Relaxed point defects in Ga3AlP4 (I-42m)

Each is one defect in a periodic cell, named by the atoms that it adds and removes. Nearby atoms may have rearranged, and its site needn't be the most stable one. Unless it was free, the lattice is the bulk crystal's, which may come from another functional.

V in place of one Ga atom (Al6Ga17P24V, charge +2), relaxed in r2SCAN:
48
Lattice="2.7296 -8.1888 -5.4589 2.7296 8.1888 -5.4589 8.1888 -2.7296 5.4589" pbc="T T T"
V 5.464 -0.012 -10.896
Ga 5.413 -2.755 -8.164
P 6.812 -4.106 -6.838
P 4.091 -1.359 -6.816
P 9.537 -1.379 -6.825
P 6.823 1.359 -6.804
P 4.099 4.071 -6.819
Ga 8.16 -2.732 -5.46
Ga 2.734 2.708 -5.461
Al 5.454 -5.444 -5.426
Al 5.452 -0.006 -5.44
P 6.833 -6.823 -4.109
P 4.084 -4.076 -4.098
P 9.531 -4.096 -4.109
P 6.825 -1.366 -4.097
P 12.307 -1.4 -4.136
P 4.084 1.368 -4.082
P 9.557 1.365 -4.083
P 6.827 4.079 -4.084
P 4.075 6.833 -4.124
Ga 2.757 -0.046 -2.751
Ga 5.483 -8.143 -2.717
Ga 2.775 -5.445 -2.715
Ga 8.17 -5.446 -2.732
Ga 10.879 -2.777 -2.712
Ga 5.471 -2.728 -2.737
Ga 8.189 -0.007 -2.735
Ga 5.458 2.721 -2.726
P 9.546 -6.808 -1.373
P 6.818 -4.091 -1.364
P 4.116 -1.36 -1.364
P 9.562 -1.36 -1.378
P 6.841 1.371 -1.375
P 1.305 1.314 -1.32
P 9.595 4.126 -1.315
Al 8.173 -8.168 -0.043
Ga 5.475 -5.456 -0.006
Ga 10.912 -5.459 -0.008
Al 2.764 -2.748 -0.038
Al 8.196 -2.731 -0.018
Ga 5.474 0.013 -0.01
Al 8.17 2.709 0.041
P 6.827 -1.37 1.346
P 9.552 -4.092 1.352
P 9.559 1.334 1.365
Ga 8.244 -5.487 2.708
Ga 5.439 -2.691 2.699
Ga 8.137 0.021 2.705

V in place of one Ga atom (Al6Ga17P24V, atomic moments summing to 1.8 μB), relaxed in r2SCAN:
48
Lattice="2.7296 -8.1888 -5.4589 2.7296 8.1888 -5.4589 8.1888 -2.7296 5.4589" pbc="T T T"
Ga 5.46 -2.733 -8.19
V 5.463 2.73 -8.169
P 6.828 -4.096 -6.83
P 4.096 -1.368 -6.828
P 9.557 -1.375 -6.822
P 6.844 1.348 -6.811
P 4.075 4.109 -6.809
Al 5.464 -5.458 -5.463
Ga 8.185 -2.732 -5.462
Al 5.456 -0.007 -5.452
P 6.828 -6.827 -4.104
P 4.095 -4.087 -4.102
P 9.548 -4.096 -4.102
P 6.829 -1.367 -4.097
P 12.283 -1.376 -4.093
P 4.091 1.364 -4.096
P 9.561 1.357 -4.096
P 6.831 4.09 -4.095
P 4.092 6.822 -4.096
Ga 5.472 -8.199 -2.741
Ga 8.186 -5.46 -2.733
Ga 5.464 -2.725 -2.728
Ga 10.909 -2.737 -2.728
Ga 2.729 -0.003 -2.733
Ga 8.192 0 -2.728
Ga 5.462 2.728 -2.735
P 9.549 -6.827 -1.37
P 6.827 -4.094 -1.365
P 4.094 -1.364 -1.365
P 9.552 -1.368 -1.364
P 1.368 1.363 -1.369
P 6.827 1.365 -1.368
P 9.549 4.095 -1.363
Al 8.19 -8.192 -0.003
Ga 5.475 -5.461 0.005
Ga 10.914 -5.455 -0.015
Al 2.734 -2.726 0.007
Al 8.187 -2.728 0
Ga 0.007 -0.006 -0.01
Ga 5.46 0.001 -0.009
Ga 10.904 -0.002 0.009
Al 8.188 2.728 0.001
P 9.554 -4.096 1.355
P 6.821 -1.362 1.357
P 9.546 1.363 1.368
Ga 8.184 -5.451 2.719
Ga 5.463 -2.729 2.725
Ga 8.185 -0.004 2.73

V in place of one Ga atom (Al6Ga17P24V, charge -2, atomic moments summing to 2.7 μB), relaxed in r2SCAN:
48
Lattice="2.7296 -8.1888 -5.4589 2.7296 8.1888 -5.4589 8.1888 -2.7296 5.4589" pbc="T T T"
Ga 5.446 -2.713 -8.192
Ga 8.147 0.023 -8.157
P 6.828 -4.095 -6.845
P 9.546 -1.37 -6.845
P 4.097 -1.34 -6.829
P 6.822 1.397 -6.796
P 4.129 4.08 -6.782
Al 5.441 -5.423 -5.463
Ga 2.766 -2.733 -5.467
Ga 8.184 -2.728 -5.465
Al 5.493 0.022 -5.473
Al 10.925 -0.037 -5.457
Ga 2.745 2.76 -5.453
Ga 8.21 2.691 -5.446
Al 5.442 5.45 -5.449
P 6.798 -6.826 -4.107
P 4.127 -4.058 -4.111
P 9.52 -4.118 -4.104
P 6.851 -1.353 -4.09
P 12.244 -1.415 -4.13
P 4.102 1.36 -4.099
P 9.602 1.353 -4.078
P 6.84 4.089 -4.103
P 4.085 6.84 -4.097
V 2.718 -5.471 -2.783
Ga 10.916 -2.731 -2.759
Ga 8.16 -5.467 -2.734
Ga 5.466 -2.727 -2.749
Ga 2.735 0.006 -2.729
Ga 8.224 -0.007 -2.729
Ga 5.473 2.73 -2.739
Ga 10.969 2.696 -2.685
Ga 8.188 5.445 -2.727
P 9.532 -6.819 -1.355
P 6.82 -4.091 -1.354
P 4.089 -1.376 -1.36
P 9.574 -1.372 -1.354
P 1.356 1.366 -1.369
P 6.832 1.353 -1.369
P 9.55 4.067 -1.379
Al 8.202 -2.737 0.002
Ga 5.44 0.003 -0.006
Al 8.179 2.726 0.006
Ga 10.886 5.456 -0.011
P 9.564 -4.104 1.365
P 6.815 -1.369 1.355
P 9.526 1.364 1.38
Ga 8.162 0.008 2.741

V in place of one Ga atom (Al6Ga17P24V, charge -4, atomic moments summing to 2.8 μB), relaxed in r2SCAN:
48
Lattice="2.7296 -8.1888 -5.4589 2.7296 8.1888 -5.4589 8.1888 -2.7296 5.4589" pbc="T T T"
Ga 5.444 -2.711 -8.191
Ga 8.137 0.023 -8.15
P 6.818 -4.111 -6.855
P 9.547 -1.379 -6.856
P 4.099 -1.322 -6.854
P 6.823 1.383 -6.8
P 4.145 4.061 -6.812
Ga 8.184 -2.737 -5.468
Al 5.493 0.026 -5.475
Al 10.931 -0.044 -5.452
Ga 2.757 2.772 -5.453
Al 5.437 5.438 -5.46
Al 5.423 -5.43 -5.439
Ga 2.774 -2.71 -5.45
Ga 13.579 -2.735 -5.446
Ga 8.203 2.673 -5.437
P 6.792 -6.816 -4.099
P 9.526 -4.114 -4.11
P 4.124 -4.047 -4.125
P 6.853 -1.35 -4.098
P 12.267 -1.367 -4.126
P 9.615 1.342 -4.081
P 4.104 1.356 -4.102
P 6.836 4.087 -4.117
P 4.081 6.835 -4.11
V 2.77 -5.464 -2.787
Ga 5.463 -2.73 -2.755
Ga 10.936 -2.699 -2.777
Ga 8.171 -5.455 -2.724
Ga 2.737 0.017 -2.71
Ga 8.233 -0.009 -2.726
Ga 5.478 2.731 -2.736
Ga 10.981 2.681 -2.673
Ga 8.177 5.435 -2.722
P 6.81 -4.091 -1.355
P 4.094 -1.378 -1.36
P 9.573 -1.38 -1.353
P 6.828 1.343 -1.376
P 1.342 1.363 -1.359
P 9.53 4.055 -1.393
P 9.537 -6.812 -1.348
Al 8.202 -2.746 0.01
Ga 5.431 0.008 0.017
Al 8.166 2.728 0.002
P 9.56 -4.097 1.374
P 6.817 -1.378 1.357
P 9.511 1.369 1.371
Ga 8.157 0.01 2.752

V in place of one Ga atom (Al6Ga17P24V, charge -3, atomic moments summing to 3.1 μB), relaxed in r2SCAN:
48
Lattice="2.7296 -8.1888 -5.4589 2.7296 8.1888 -5.4589 8.1888 -2.7296 5.4589" pbc="T T T"
Ga 5.511 -2.73 -8.183
Ga 8.204 -0.052 -8.171
Ga 5.417 2.726 -8.173
P 6.839 1.36 -6.851
P 6.847 -4.127 -6.787
P 4.101 -1.379 -6.822
P 9.596 -1.391 -6.797
P 4.063 4.134 -6.822
Al 5.442 -5.504 -5.472
Ga 2.731 -2.733 -5.457
Ga 8.219 -2.747 -5.455
Al 5.481 0.003 -5.487
Ga 8.176 2.714 -5.467
Al 10.961 -0.057 -5.42
Al 5.396 5.494 -5.434
P 6.819 -6.843 -4.087
P 4.087 -4.12 -4.097
P 9.578 -4.099 -4.08
P 6.825 -1.378 -4.106
P 12.288 -1.368 -4.05
P 9.543 1.336 -4.133
P 4.111 1.366 -4.145
P 6.792 4.085 -4.145
P 4.103 6.829 -4.053
Ga 8.207 -5.48 -2.727
Ga 5.433 -2.73 -2.731
Ga 10.934 -2.693 -2.709
Ga 2.712 0.042 -2.743
Ga 8.181 0.004 -2.73
Ga 5.458 2.726 -2.741
Ga 10.851 2.745 -2.725
Ga 8.178 5.409 -2.734
P 9.559 -6.852 -1.354
P 6.821 -4.1 -1.373
P 4.062 -1.367 -1.371
P 1.387 1.389 -1.405
P 6.814 1.362 -1.365
P 9.545 4.115 -1.391
P 9.515 -1.36 -1.338
Al 8.169 -2.729 0.021
V 0.025 0.02 -0.005
Ga 5.447 -0.007 -0.01
Ga 10.906 0.028 -0.008
Al 8.226 2.775 -0.044
P 9.561 1.405 1.345
P 9.544 -4.106 1.361
P 6.8 -1.366 1.368
Ga 8.231 -0.003 2.717

V in place of one Ga atom (Al6Ga17P24V, charge -1, atomic moments summing to 2.3 μB), relaxed in r2SCAN:
48
Lattice="2.7296 -8.1888 -5.4589 2.7296 8.1888 -5.4589 8.1888 -2.7296 5.4589" pbc="T T T"
Ga 5.453 -2.714 -8.194
Ga 8.17 0.01 -8.177
P 6.835 -4.088 -6.849
P 9.551 -1.36 -6.832
P 4.099 -1.332 -6.844
P 4.084 4.071 -6.799
P 6.833 1.317 -6.742
Al 5.462 -5.447 -5.495
Ga 8.187 -2.728 -5.465
Ga 13.618 -2.716 -5.458
Al 10.932 -0.018 -5.458
Al 5.431 5.443 -5.451
Al 5.464 -0.022 -5.423
Ga 2.728 2.746 -5.432
Ga 8.204 2.701 -5.439
P 4.114 -4.046 -4.193
P 6.808 -6.829 -4.117
P 9.542 -4.095 -4.102
P 6.834 -1.392 -4.07
P 12.301 -1.334 -4.09
P 9.575 1.346 -4.083
P 4.091 1.355 -4.084
P 6.833 4.09 -4.099
P 4.087 6.837 -4.104
Ga 10.935 -2.703 -2.765
Ga 8.172 -5.463 -2.746
V 2.822 -5.433 -2.715
Ga 5.449 -2.757 -2.73
Ga 2.723 -0.011 -2.73
Ga 8.207 -0.015 -2.719
Ga 5.471 2.724 -2.736
Ga 10.935 2.711 -2.709
Ga 8.184 5.458 -2.729
P 9.532 -6.82 -1.376
P 6.823 -4.108 -1.353
P 4.082 -1.384 -1.359
P 9.574 -1.37 -1.353
P 1.353 1.356 -1.377
P 6.832 1.358 -1.366
P 9.547 4.093 -1.37
Ga 10.918 -5.432 -0.051
Al 8.194 -2.734 -0.004
Ga 5.447 -0.004 -0.014
Al 8.185 2.733 0.004
P 9.55 -4.106 1.356
P 6.815 -1.368 1.352
P 9.53 1.369 1.38
Ga 8.167 0.001 2.731

V in place of one Ga atom (Al6Ga17P24V, charge +1, atomic moments summing to 1 μB), relaxed in r2SCAN:
48
Lattice="2.7296 -8.1888 -5.4589 2.7296 8.1888 -5.4589 8.1888 -2.7296 5.4589" pbc="T T T"
Ga 5.465 -2.744 -8.186
V 5.465 2.723 -8.166
P 6.839 1.355 -6.859
P 4.081 4.089 -6.865
P 6.82 -4.095 -6.81
P 4.099 -1.385 -6.817
P 9.568 -1.378 -6.81
Al 5.459 -5.476 -5.458
Ga 8.188 -2.732 -5.458
Al 5.443 -0.004 -5.453
P 6.836 -6.825 -4.101
P 4.074 -4.1 -4.051
P 9.551 -4.096 -4.102
P 6.825 -1.362 -4.108
P 4.096 1.372 -4.093
P 9.55 1.358 -4.107
P 6.822 4.087 -4.091
P 4.097 6.806 -4.097
P 12.295 -1.368 -4.045
Ga 5.499 -8.22 -2.761
Ga 8.193 -5.459 -2.733
Ga 10.894 -2.758 -2.702
Ga 5.47 -2.705 -2.71
Ga 2.73 0.004 -2.73
Ga 8.18 0.005 -2.735
Ga 5.456 2.73 -2.72
P 9.559 -6.831 -1.377
P 6.832 -4.091 -1.371
P 4.092 -1.353 -1.362
P 9.543 -1.365 -1.372
P 1.362 1.369 -1.371
P 6.827 1.367 -1.368
P 9.548 4.104 -1.356
Al 8.198 -8.176 -0.006
Ga 10.887 -5.451 -0.016
Ga 5.473 -5.436 0.001
Al 2.748 -2.734 -0.004
Al 8.182 -2.72 0.002
Ga 0.032 -0.014 -0.011
Ga 5.468 0.004 -0.009
Ga 10.897 -0.027 0.011
Al 8.188 2.727 0
P 9.553 -4.084 1.358
P 6.817 -1.361 1.36
P 9.559 1.365 1.357
Ga 8.165 -5.433 2.695
Ga 5.463 -2.728 2.721
Ga 8.19 -0.004 2.716
